Relaxed structures: amorphous SiO2/HfO2 with an oxide layer of 75% Nb and 25% Sm

Each slab has the added oxide between SiO2 below and HfO2 above. Learned potentials melted, quenched and relaxed it. DFT then relaxed only its middle, for up to 12 steps.

A slab (Hf24Nb6O114Si24Sm2), relaxed in r2SCAN:
170
Lattice="10.5 0 0 0 10.5 0 0 0 30" pbc="T T F"
O 6.931 1.698 5.33
O 6.355 4.455 5.56
O 7.755 9.486 5.554
O 8.863 3.273 5.679
O 6.727 7.056 5.83
O 9.401 7.14 5.917
Si 7.271 3.165 5.974
Si 6.895 0.259 6.132
O 5.298 10.439 6.134
O 0.881 2.665 6.167
O 4.234 6.1 6.245
Si 8.002 7.991 6.216
Si 5.842 5.8 6.375
O 1.516 6.285 6.383
O 3.029 1.208 6.752
Si 10.006 3.238 6.816
O 3.01 3.944 6.775
Si 10.464 6.344 6.923
Si 2.876 5.554 6.968
Si 2.219 2.569 7.086
Si 4.367 0.51 7.338
O 10.113 4.796 7.262
O 7.133 3.147 7.587
O 7.339 0.576 7.691
O 8.03 8.326 7.801
O 6.109 5.636 7.962
O 9.803 2.257 8.135
O 5.075 1.674 8.24
O 10.271 7.116 8.347
O 4.183 9.731 8.3
Si 6.678 1.872 8.457
O 2.779 5.827 8.568
O 1.797 2.549 8.666
Si 8.895 7.682 9.006
Si 0.33 2.508 9.395
Si 6.41 5.928 9.537
O 7.838 6.672 9.688
O 2.049 8.594 9.67
Si 3.438 9.499 9.739
O 4.299 3.961 9.838
Si 3.678 5.49 9.892
O 6.705 2.266 10.005
O 4.95 6.519 9.958
O 9.664 8.671 10.066
O 2.952 0.445 10.286
O 0.381 1.162 10.265
O 10.47 3.802 10.32
Si 5.624 3.365 10.601
O 6.568 4.706 10.642
Si 0.7 8.483 10.634
O 4.505 8.956 10.812
Si 1.635 0.662 11.188
O 2.871 5.669 11.277
O 0.686 7.068 11.411
O 0.948 9.708 11.701
O 5.096 2.659 11.948
Si 10.005 4.057 11.908
O 6.77 7.952 11.891
O 6.141 0.124 12.05
Si 5.628 9.05 11.987
O 8.879 5.159 12.215
Si 1.652 6.076 12.256
O 1.813 1.474 12.507
O 9.65 2.627 12.507
O 0.848 4.727 12.718
Si 5.567 1.406 12.872
Sm 7.419 6.349 13.245
O 4.896 8.772 13.433
Sm 10.411 0.909 13.519
O 2.176 6.895 13.564
O 4.369 0.831 13.814
O 6.703 2.115 13.802
Si 4.21 9.829 14.435
O 0.294 8.574 14.456
Si 1.794 7.975 14.718
O 2.693 9.328 14.656
O 8.018 7.778 14.863
O 9.087 3.151 14.966
O 1.042 2.089 15.058
O 6.519 4.828 15.082
O 8.924 10.491 15.117
Nb 7.319 3.1 15.303
Nb 0.52 3.744 15.426
O 2.141 4.722 15.647
Nb 9.305 8.831 15.625
O 9.918 5.609 15.669
O 4.964 9.868 15.874
O 1.833 7.302 16.195
O 6.781 1.642 16.449
O 4.381 6.652 16.416
Nb 2.855 5.787 17.027
Nb 5.357 0.674 17.201
O 0.141 3.631 17.227
O 7.692 3.976 17.195
Hf 5.948 5.57 17.186
O 3.95 1.732 17.257
O 4.241 4.369 17.301
Nb 9.161 5.43 17.327
O 7.727 6.575 17.288
O 10.025 8.913 17.409
O 10.07 6.574 18.644
O 5.394 9.857 18.632
O 2.182 4.498 18.696
O 5.459 6.896 18.817
O 2.486 7 18.778
Hf 0.706 8.344 18.929
O 2.427 9.527 18.935
O 5.881 1.867 18.973
Hf 3.947 3.146 19.013
O 5.986 4.434 18.963
O 9.271 1.872 19.065
O 2.195 1.972 19.08
O 9.228 4.388 19.114
Hf 0.5 3.123 19.316
Hf 4.101 8.397 19.345
Hf 7.567 3.16 19.367
O 0.292 9.838 20.199
O 7.561 9.94 20.35
Hf 5.845 0.445 20.503
Hf 2.322 0.506 20.464
Hf 9.187 0.502 20.546
O 4.01 4.592 20.523
Hf 2.297 5.711 20.483
Hf 5.886 5.799 20.516
Hf 9.284 5.87 20.558
O 4.023 1.841 20.84
O 0.607 4.567 20.754
O 4.115 9.797 20.825
O 7.569 4.55 20.855
O 7.613 7.037 20.917
O 0.61 7.195 20.861
O 0.564 1.806 20.986
O 7.494 1.896 21.005
O 4.03 7.129 20.971
O 2.309 0.723 22.616
O 5.811 0.724 22.616
O 9.307 0.718 22.613
O 2.303 5.972 22.614
O 5.809 5.974 22.611
O 9.312 5.967 22.612
O 2.309 3.249 22.805
O 5.809 3.25 22.802
O 9.309 3.244 22.808
O 2.309 8.498 22.806
O 5.808 8.5 22.803
O 9.31 8.495 22.805
Hf 0.559 2.13 23.097
Hf 4.059 2.133 23.097
Hf 7.557 2.131 23.098
Hf 0.558 7.378 23.098
Hf 4.057 7.384 23.095
Hf 7.558 7.382 23.093
Hf 2.308 4.716 24.196
Hf 5.809 4.717 24.193
Hf 9.309 4.715 24.197
Hf 2.309 9.966 24.198
Hf 5.81 9.967 24.197
Hf 9.309 9.964 24.197
O 0.556 0.755 24.568
O 4.059 0.758 24.568
O 7.559 0.757 24.572
O 0.56 3.565 24.623
O 4.059 3.567 24.623
O 7.556 3.568 24.623
O 0.556 6.006 24.573
O 4.057 6.008 24.564
O 7.558 6.009 24.564
O 0.559 8.815 24.624
O 4.06 8.816 24.624
O 7.558 8.816 24.62

A slab (Hf24Nb6O114Si24Sm2), relaxed in r2SCAN:
170
Lattice="10.5 0 0 0 10.5 0 0 0 30" pbc="T T F"
O 0.493 5.216 5.306
O 2.573 7.153 5.494
O 10.473 7.84 5.748
O 10.097 2.412 5.909
Si 1.056 6.641 5.931
O 5.292 7.533 6.013
O 3.752 9.564 6.046
O 7.954 8.522 6.159
Si 0.107 3.94 6.298
Si 3.743 7.962 6.346
O 7.368 5.939 6.373
O 5.491 1.182 6.512
Si 6.806 7.455 6.629
O 10.063 10.273 6.636
Si 9.496 8.738 6.701
O 2.925 1.389 6.785
Si 4.159 0.345 6.938
O 8.011 1.134 7.046
Si 9.605 1.288 7.017
O 1.523 3.655 7.002
O 6.892 3.44 7.166
O 9.396 4.462 7.235
Si 6.64 1.864 7.443
Si 7.82 4.749 7.399
O 1.114 6.364 7.523
Si 2.595 2.684 7.675
O 3.295 7.754 7.91
O 3.906 3.559 7.994
O 6.683 7.696 8.241
O 9.544 8.254 8.262
O 10.08 1.79 8.511
O 5.128 5.672 8.462
O 4.412 10.347 8.474
Si 2.109 6.927 8.655
O 7.615 5.301 8.917
O 6.284 1.548 9.008
O 2.072 2.208 9.111
Si 4.027 4.717 9.115
Si 6.416 6.373 9.125
O 2.758 5.676 9.438
O 1.297 7.974 9.617
Si 5.268 0.468 9.701
Si 0.526 2.482 9.68
Si 10.202 8.256 9.701
O 0.162 3.93 10.076
O 4.388 4.012 10.545
O 9.704 9.612 10.484
O 5.845 9.666 10.502
O 6.306 6.943 10.616
O 9.632 7.099 10.717
O 4.503 1.337 10.822
O 0.557 1.427 10.995
Si 6.225 8.371 11.373
Si 4.155 2.744 11.528
O 7.665 8.721 12.046
Si 9.034 9.565 11.953
O 2.661 2.58 12.147
Si 1.632 1.308 12.18
Si 10.057 7.051 12.255
O 0.893 6.075 12.506
O 2.353 10.4 12.474
O 10.025 3.554 12.619
O 5.192 7.964 12.566
O 8.77 0.493 12.656
O 5.13 2.977 12.819
O 10.111 8.602 12.851
Si 10.39 4.983 13.227
O 9.127 6.052 13.193
O 6.039 5.421 13.278
Nb 9.301 2.103 13.523
O 0.687 1.363 13.593
O 7.603 3.107 13.634
Si 5.127 6.734 13.611
Si 6.15 3.844 13.695
O 3.556 6.245 13.811
Sm 1.631 9.769 14.404
O 0.47 4.755 14.741
O 5.561 7.351 15.04
O 1.258 7.548 14.983
Nb 2.241 5.904 15.137
O 5.705 3.839 15.31
O 9.634 2.389 15.357
O 3.609 9.321 15.517
O 3.016 4.153 15.689
O 9.434 10.256 15.712
O 3.525 6.378 16.518
Nb 4.683 8.281 16.485
Sm 10.116 7.852 16.58
Hf 10.101 4.152 16.654
Nb 4.616 4.53 16.663
Nb 9.892 1.017 16.946
O 0.997 5.8 16.909
O 8.832 5.772 16.925
O 1.008 9.876 16.927
O 6.144 9.302 16.971
O 0.914 2.517 17.135
O 5.806 5.896 17.241
O 8.707 2.767 17.462
O 5.199 3.51 18.216
O 3.533 8.412 18.219
O 8.466 0.517 18.333
O 8.566 8.11 18.319
Hf 7.425 6.264 18.355
O 2.898 0.973 18.647
O 2.738 4.153 18.572
O 0.717 7.794 18.682
O 5.863 0.829 18.754
O 0.416 0.85 18.794
Hf 7.111 2.474 18.763
O 0.099 4.317 18.763
Hf 1.887 9.615 18.799
Hf 1.561 5.869 18.886
Hf 6.974 9.561 18.857
Nb 1.736 2.496 19.035
O 6.099 7.74 18.994
O 7.56 4.405 19.115
O 3.234 6.183 19.96
Hf 4.449 4.295 20.133
Hf 4.475 7.817 20.15
Hf 4.396 0.835 20.184
O 8.509 6.286 20.215
Hf 9.696 7.909 20.163
Hf 9.564 0.709 20.265
O 8.467 2.416 20.317
Hf 9.288 4.381 20.288
O 3.204 2.6 20.448
O 3.254 9.587 20.394
O 8.444 9.533 20.453
O 0.566 2.548 20.608
O 5.765 2.645 20.609
O 0.48 6.033 20.629
O 0.544 9.572 20.579
O 5.755 9.627 20.618
O 5.611 5.914 20.665
O 4.602 0.812 22.29
O 9.853 0.809 22.285
O 4.602 4.316 22.292
O 9.854 4.311 22.282
O 4.601 7.812 22.292
O 9.851 7.81 22.282
O 1.882 0.809 22.489
O 7.132 0.808 22.476
O 1.883 4.307 22.486
O 7.132 4.309 22.477
O 1.882 7.81 22.487
O 7.129 7.806 22.484
Hf 0.769 2.558 22.771
Hf 6.017 2.558 22.767
Hf 0.77 6.058 22.767
Hf 6.015 6.056 22.775
Hf 0.768 9.558 22.77
Hf 6.017 9.559 22.77
Hf 3.356 0.808 23.877
Hf 8.603 0.806 23.868
Hf 3.355 4.308 23.878
Hf 8.605 4.306 23.867
Hf 3.355 7.809 23.879
Hf 8.606 7.805 23.868
O 4.652 2.562 24.244
O 9.9 2.561 24.242
O 9.901 6.056 24.239
O 4.654 9.561 24.248
O 9.901 9.555 24.242
O 2.209 2.559 24.303
O 7.459 2.556 24.291
O 2.209 6.059 24.298
O 4.652 6.059 24.254
O 7.46 6.054 24.297
O 2.211 9.559 24.302
O 7.46 9.559 24.291

A slab (Hf24Nb6O114Si24Sm2), relaxed in r2SCAN:
170
Lattice="10.5 0 0 0 10.5 0 0 0 30" pbc="T T F"
O 1.396 0.926 5.447
O 4.021 1.155 5.488
O 2.792 8.955 5.493
O 6.609 2.054 5.642
O 0.823 3.657 5.752
Si 2.76 0.124 5.907
O 9.337 1.757 5.894
O 4.261 6.503 5.944
O 4.731 3.863 6.017
Si 0.438 2.083 6.137
Si 5.057 2.26 6.175
O 1.676 6.366 6.341
Si 2.963 7.455 6.324
Si 7.914 2.068 6.647
O 9.622 5.495 6.553
Si 0.707 5.04 6.691
Si 5.08 5.308 6.742
O 6.716 5.609 6.754
Si 8.201 5.135 7.324
O 8.079 3.522 7.351
O 2.84 0.066 7.526
O 0.707 1.94 7.719
O 7.493 1.018 7.838
O 5.08 1.998 7.787
O 3.342 8.028 7.801
O 5.368 9.921 8.101
O 1.086 4.467 8.203
O 4.499 5.243 8.271
Si 3.788 9.513 8.294
Si 6.01 0.874 8.517
O 8.447 5.785 8.78
Si 0.792 3.009 8.922
O 2.246 2.578 9.594
Si 4.479 5.598 9.832
O 7.629 8.301 9.866
O 3.572 9.365 9.91
O 6.37 0.511 10.044
Si 7.558 6.618 9.973
O 10.279 3.281 10.139
O 5.985 6.182 10.059
O 3.344 6.693 10.159
Si 7.396 9.799 10.57
O 4.078 4.236 10.659
O 8.762 0.195 10.795
Si 3.019 3.028 10.944
Si 3.175 8.13 10.91
O 8.135 6.042 11.38
O 1.667 8.415 11.447
Si 0.207 3.522 11.71
O 3.808 1.889 11.787
O 1.788 3.35 11.951
O 6.754 9.477 12.004
Si 9.207 0.852 12.229
O 4.128 7.972 12.213
O 0.018 4.986 12.327
O 9.774 2.391 12.42
Si 7.484 5.637 12.828
O 10.271 10.32 12.789
O 6.724 4.231 12.957
O 7.846 1.044 13.138
Si 3.638 1.031 13.181
O 10.277 7.494 13.223
Nb 1.085 8.965 13.207
O 2.494 10.432 13.21
O 6.659 6.947 13.293
Si 6.638 10.444 13.3
O 5.152 0.506 13.411
Si 10.227 5.947 13.603
Si 3.791 7.298 13.681
O 3.928 5.705 13.765
O 8.697 5.456 13.951
O 2.311 7.795 14.074
O 3.429 2.122 14.437
Sm 5.011 3.966 14.368
O 7.033 9.415 14.489
Si 6.398 7.917 14.565
O 4.81 8.021 14.726
O 0.525 5.581 14.979
Sm 8.436 2.963 15.084
O 0.475 9.332 15.185
O 10.212 1.539 15.255
O 6.713 1.466 15.403
O 6.694 4.622 15.783
O 7.129 7.257 15.807
Nb 0.13 0.155 16.334
Nb 3.062 2.178 16.429
O 2.026 0.608 16.628
O 4.726 3.099 16.658
O 1.929 3.509 16.814
O 9.129 4.557 16.793
Nb 0.392 6.071 16.837
Nb 7.058 0.394 16.854
Nb 7.582 5.806 16.88
O 8.788 9.905 16.923
O 1.704 7.264 17.038
O 5.764 9.579 17.001
O 9.317 7.051 17.052
O 8.468 2.059 17.201
O 6.319 1.448 18.327
O 6.817 6.903 18.314
O 0.312 10.031 18.443
O 3.458 2.001 18.497
O 7.115 4.382 18.542
O 0.444 4.941 18.532
Hf 9.068 3.295 18.608
O 3.826 7.306 18.605
O 0.29 2.259 18.697
O 3.663 9.804 18.726
Hf 5.275 3.243 18.785
O 3.679 4.546 18.81
Hf 9.097 8.726 18.812
Hf 2.116 8.417 18.907
Hf 5.383 8.617 18.851
O 0.253 7.598 19.009
O 7.253 9.616 19.017
Hf 1.944 3.396 19.084
O 8.69 1.808 20.031
Hf 0.202 0.743 20.163
Hf 3.606 0.678 20.198
Hf 6.985 0.73 20.22
Hf 7.136 5.871 20.165
Hf 3.825 6.01 20.21
O 8.737 7.112 20.175
Hf 0.148 6.068 20.286
O 5.29 1.953 20.43
O 2.09 7.087 20.448
O 1.949 1.89 20.52
O 9.017 4.575 20.498
O 5.543 7.147 20.459
O 5.484 4.554 20.591
O 1.871 9.828 20.592
O 9.209 9.795 20.595
O 5.338 9.851 20.63
O 1.819 4.601 20.688
O 0.18 0.464 22.302
O 3.69 0.464 22.304
O 7.18 0.464 22.305
O 0.184 5.715 22.302
O 3.688 5.712 22.303
O 7.182 5.714 22.303
O 0.184 3.184 22.491
O 3.686 3.183 22.493
O 7.189 3.184 22.495
O 0.18 8.435 22.506
O 3.684 8.434 22.503
O 7.178 8.433 22.504
Hf 1.936 4.298 22.78
Hf 5.437 4.3 22.78
Hf 8.936 4.298 22.782
Hf 1.932 9.546 22.787
Hf 8.929 9.547 22.789
Hf 5.432 9.55 22.792
Hf 0.182 1.711 23.886
Hf 3.684 1.712 23.887
Hf 7.184 1.712 23.889
Hf 0.181 6.957 23.892
Hf 3.683 6.958 23.892
Hf 7.179 6.958 23.893
O 1.932 0.412 24.259
O 5.433 0.415 24.268
O 8.93 0.412 24.261
O 1.933 2.854 24.305
O 5.435 2.858 24.306
O 8.937 2.856 24.311
O 1.932 5.659 24.258
O 5.433 5.661 24.262
O 8.933 5.66 24.26
O 1.932 8.101 24.314
O 5.429 8.105 24.321
O 8.928 8.102 24.316

A slab (Hf24Nb6O114Si24Sm2), relaxed in r2SCAN:
170
Lattice="10.5 0 0 0 10.5 0 0 0 30" pbc="T T F"
O 1.267 0.123 5.418
O 0.49 7.967 5.523
O 6.557 0.323 5.613
O 2.345 2.781 5.59
O 3.813 0.568 5.73
O 9.202 10.196 5.659
O 9.549 5.747 5.911
Si 2.338 1.19 6.048
O 5.148 8.707 6.019
Si 0.176 9.542 5.99
O 1.743 5.409 6.076
O 7.135 4.186 6.236
O 4.388 4.452 6.303
Si 0.481 6.482 6.309
O 7.004 6.656 6.332
Si 5.132 10.328 6.276
Si 2.765 4.144 6.445
Si 7.849 10.387 6.544
Si 8.097 5.47 6.612
Si 6.256 7.944 6.951
Si 5.749 4.013 7.127
O 7.51 8.94 7.214
O 1.971 1.234 7.631
O 0.181 9.492 7.605
O 5.652 2.505 7.681
O 7.8 0.941 7.805
O 5.297 0.058 7.901
O 0.517 6.892 7.883
O 2.685 3.723 8.016
O 8.501 5.274 8.187
O 5.387 7.601 8.281
Si 6.307 1.23 8.453
O 5.978 4.854 8.517
Si 0.326 8.301 8.673
Si 2.272 2.344 8.761
Si 7.309 5.275 9.351
O 1.674 8.262 9.617
O 3.559 2.036 9.703
O 0.972 2.494 9.704
O 9.601 8.192 9.722
Si 5.63 7.685 9.84
O 6.444 1.402 10.029
O 6.871 6.663 10.068
O 3.186 10.102 10.301
O 4.125 7.49 10.421
O 6.193 9.065 10.481
Si 2.898 8.548 10.619
O 7.641 4.378 10.681
Si 3.409 1.042 10.959
Si 0.751 2.44 11.32
Si 9.66 7.881 11.338
Si 6.192 1.327 11.624
O 9.913 6.279 11.618
O 2.163 1.612 11.849
O 4.654 0.962 11.941
O 10.185 1.452 11.914
O 0.709 3.96 11.861
O 8.235 8.251 11.997
Si 6.877 9.065 11.962
Si 6.911 4.296 12.138
O 0.227 8.789 12.061
O 6.335 2.798 12.238
O 7.046 0.141 12.331
O 2.768 8.574 12.251
O 5.826 5.504 12.375
Si 0.404 5.389 12.552
O 1.807 6.177 12.707
O 5.901 8.218 12.947
Sm 0.892 10.491 13.151
Si 2.557 7.421 13.404
O 7.79 4.322 13.534
Si 5.553 6.724 13.466
O 3.99 6.79 13.886
O 10.319 5.174 14.056
O 9.711 0.542 14.54
O 1.797 8.192 14.591
O 6.463 6.326 14.754
O 2.426 1.01 14.911
Nb 7.087 4.557 15.27
O 2.072 4.738 15.699
O 5.173 4.361 15.754
O 7.345 2.599 15.887
Hf 0.065 4.813 15.935
O 4.894 1.001 16.247
Nb 9.79 1.047 16.229
O 10.234 2.861 16.303
O 8.391 5.191 16.379
Nb 2.905 1.034 16.603
Nb 3.627 4.803 16.695
O 0.806 0.106 16.76
O 8.175 0.081 16.811
Sm 1.403 8.303 16.781
O 10.477 6.538 16.936
Nb 6.543 1.26 17.018
O 3.166 2.902 17.195
O 3.292 6.605 17.169
O 3.223 9.815 17.367
Hf 8.988 6.478 18.415
O 6.659 2.486 18.456
O 9.981 8.468 18.495
O 6.571 0.064 18.626
O 9.989 4.563 18.57
O 4.539 4.739 18.612
O 1.891 1.307 18.849
O 9.411 1.32 18.769
O 7.529 7.984 18.846
O 2.126 4.766 18.931
O 7.514 4.988 18.945
O 4.308 1.151 19.009
O 2.08 8.237 19.024
Hf 8.516 9.845 19
O 4.547 8.294 19.054
Hf 8.586 3.204 19.152
Hf 3.3 2.979 19.309
Hf 3.357 6.521 19.27
Nb 3.468 9.89 19.395
O 10.018 6.515 20.2
Hf 5.967 1.249 20.312
Hf 0.545 1.282 20.342
Hf 0.682 4.766 20.338
Hf 6.054 4.8 20.343
Hf 6.139 8.152 20.387
Hf 0.595 8.261 20.38
O 10.029 10.003 20.511
O 4.848 3.042 20.592
O 10.018 3.052 20.613
O 4.823 6.404 20.604
O 7.382 2.949 20.811
O 2.091 10.007 20.804
O 4.82 10.011 20.762
O 7.402 9.957 20.812
O 2.006 2.989 20.852
O 1.997 6.489 20.856
O 7.249 6.497 20.954
O 0.908 1.239 22.495
O 6.154 1.244 22.501
O 0.899 4.743 22.499
O 6.151 4.738 22.486
O 0.901 8.233 22.501
O 6.154 8.234 22.494
O 3.432 1.237 22.694
O 8.681 1.241 22.689
O 3.425 4.738 22.688
O 8.679 4.741 22.698
O 3.429 8.236 22.689
O 8.68 8.242 22.702
Hf 2.315 2.988 22.978
Hf 7.564 2.991 22.979
Hf 2.311 6.488 22.983
Hf 7.567 6.49 22.979
Hf 2.317 9.987 22.98
Hf 7.568 9.991 22.985
Hf 4.9 1.238 24.083
Hf 10.151 1.24 24.078
Hf 4.902 4.737 24.071
Hf 10.15 4.74 24.086
Hf 4.9 8.235 24.076
Hf 10.152 8.239 24.088
O 6.193 6.484 24.447
O 0.945 2.991 24.451
O 3.753 2.989 24.505
O 6.194 2.995 24.451
O 9.003 2.988 24.508
O 0.944 6.49 24.461
O 3.753 6.488 24.503
O 9.002 6.491 24.513
O 0.945 9.99 24.451
O 3.754 9.986 24.507
O 6.193 9.987 24.452
O 9.005 9.996 24.513

A slab (Hf24Nb6O114Si24Sm2), relaxed in r2SCAN:
170
Lattice="10.5 0 0 0 10.5 0 0 0 30" pbc="T T F"
O 7.506 3.908 5.212
O 5.923 6.235 5.402
O 10.264 2.8 5.489
Si 8.931 3.667 5.998
O 4.933 3.802 6.045
Si 6.281 4.722 5.973
O 3.517 6.931 6.03
O 5.306 8.948 6.043
O 1.143 0.468 6.119
O 2.437 2.69 6.126
O 4.754 1.205 6.337
O 9.44 5.187 6.308
Si 5.055 7.336 6.267
Si 0.943 2.064 6.405
O 1.452 8.335 6.526
Si 3.985 2.627 6.674
O 1.377 5.684 6.85
Si 2.263 7.018 7.034
Si 4.836 10.209 7.002
Si 1.723 9.815 7.104
O 8.547 2.899 7.381
O 3.308 9.922 7.429
O 6.855 5.044 7.462
Si 10.419 5.594 7.529
O 5.298 7.05 7.854
O 0.447 2.175 7.974
O 3.798 2.827 8.278
O 10.167 6.987 8.306
O 5.816 10.239 8.308
Si 6.586 6.3 8.447
O 7.691 7.498 8.512
O 1.031 9.946 8.526
Si 9.658 3 8.559
O 2.628 7.058 8.614
O 10.247 4.505 8.711
Si 9.046 7.42 9.393
Si 5.753 0.517 9.751
O 9.309 2.134 9.822
Si 3.669 2.607 9.867
O 9.521 8.853 9.93
O 4.282 1.126 10.037
O 6.41 5.757 9.978
Si 0.521 9.481 9.988
O 6.715 1.771 10.084
Si 2.787 7.434 10.15
O 4.168 8.254 10.179
O 2.183 2.508 10.496
O 8.831 6.341 10.603
O 1.522 8.353 10.599
O 4.322 3.837 10.749
O 6.013 9.924 10.906
O 0.348 0.261 10.978
O 7.836 3.853 11.126
Si 7.562 5.442 11.103
O 2.969 6.136 11.107
Si 9.891 1.539 11.203
Si 4.768 9.039 11.431
Si 7.342 2.347 11.482
Si 3.646 4.865 11.846
O 8.504 1.284 11.977
Si 1.722 2.72 12.047
O 0.119 2.771 11.962
O 3.565 9.848 12.118
O 5.382 8.021 12.505
O 2.435 4.066 12.611
O 7.184 5.813 12.63
O 6.451 2.363 12.829
O 4.672 5.259 13.04
O 1.992 1.506 13.06
Si 6.065 5.67 13.783
Nb 2.801 10.449 13.783
O 4.517 1.07 13.935
Si 5.522 8.459 14.065
O 6.597 9.715 14.084
O 1.648 9.059 14.243
Nb 6.286 1.067 14.289
O 6.002 7.04 14.686
O 4.146 8.987 14.662
O 6.404 4.61 14.991
O 7.873 1.411 15.563
O 2.581 0.34 15.69
O 10.281 5.821 15.78
O 2.671 6.861 15.839
Nb 2.44 8.64 16.072
O 5.571 1.029 16.151
Sm 2.422 4.791 16.396
Nb 6.429 4.891 16.903
Nb 7.214 0.898 17.227
O 4.602 5.173 17.173
O 7.66 6.471 17.241
O 7.598 9.615 17.236
O 8.215 4.036 17.301
Nb 9.582 5.42 17.322
O 1.024 8.791 17.263
O 3.87 9.067 17.343
Sm 3.731 0.962 17.397
O 0.61 4.182 17.563
O 3.09 3.057 17.687
O 6.054 3.107 17.756
Hf 8.005 8.114 18.547
O 9.851 6.951 18.613
O 8.257 1.565 18.701
O 5.594 0.251 18.855
Hf 4.376 3.94 19.121
O 6.242 5.141 19.137
O 2.591 5.158 19.094
O 6.058 7.921 19.114
O 2.45 10.343 19.142
O 9.445 9.547 19.239
O 2.65 7.779 19.268
Hf 0.86 8.774 19.289
Hf 4.328 8.939 19.35
Hf 7.599 3.478 19.539
Hf 1.137 3.672 19.46
O 9.538 4.42 19.478
O 0.473 1.88 20.12
O 2.93 2.697 20.173
O 5.679 2.752 20.203
O 8.012 7.3 20.485
Hf 9.332 0.644 20.569
Hf 6.141 0.91 20.746
Hf 9.592 6.052 20.711
Hf 2.651 6.379 20.727
Hf 6.105 6.423 20.715
Hf 2.296 0.934 20.769
O 0.709 7.327 20.791
O 7.962 2.117 21.026
O 4.337 5.004 21.037
O 4.389 7.554 20.982
O 0.721 10.071 21.15
O 4.263 10.367 21.098
O 0.924 4.796 21.155
O 7.719 4.879 21.204
O 7.652 10.082 21.168
O 2.526 0.777 22.831
O 6.027 0.781 22.831
O 9.527 0.776 22.833
O 2.525 6.025 22.816
O 6.022 6.029 22.815
O 9.528 6.025 22.819
O 2.526 3.495 23.016
O 6.027 3.5 23.018
O 9.53 3.495 23.014
O 9.525 8.75 23.023
O 2.525 8.75 23.023
O 6.027 8.754 23.026
Hf 0.778 4.612 23.297
Hf 4.276 4.611 23.297
Hf 7.779 4.612 23.295
Hf 0.776 9.864 23.314
Hf 4.276 9.864 23.314
Hf 7.777 9.865 23.316
Hf 2.526 2.027 24.414
Hf 6.028 2.029 24.413
Hf 9.528 2.03 24.413
Hf 2.525 7.271 24.405
Hf 6.025 7.272 24.405
Hf 9.525 7.273 24.406
O 0.779 0.73 24.79
O 4.277 0.73 24.789
O 7.777 0.732 24.791
O 0.776 3.174 24.832
O 4.275 3.173 24.83
O 7.779 3.174 24.828
O 0.779 5.976 24.774
O 4.274 5.974 24.773
O 7.774 5.977 24.768
O 0.774 8.417 24.836
O 4.274 8.416 24.834
O 7.777 8.418 24.838
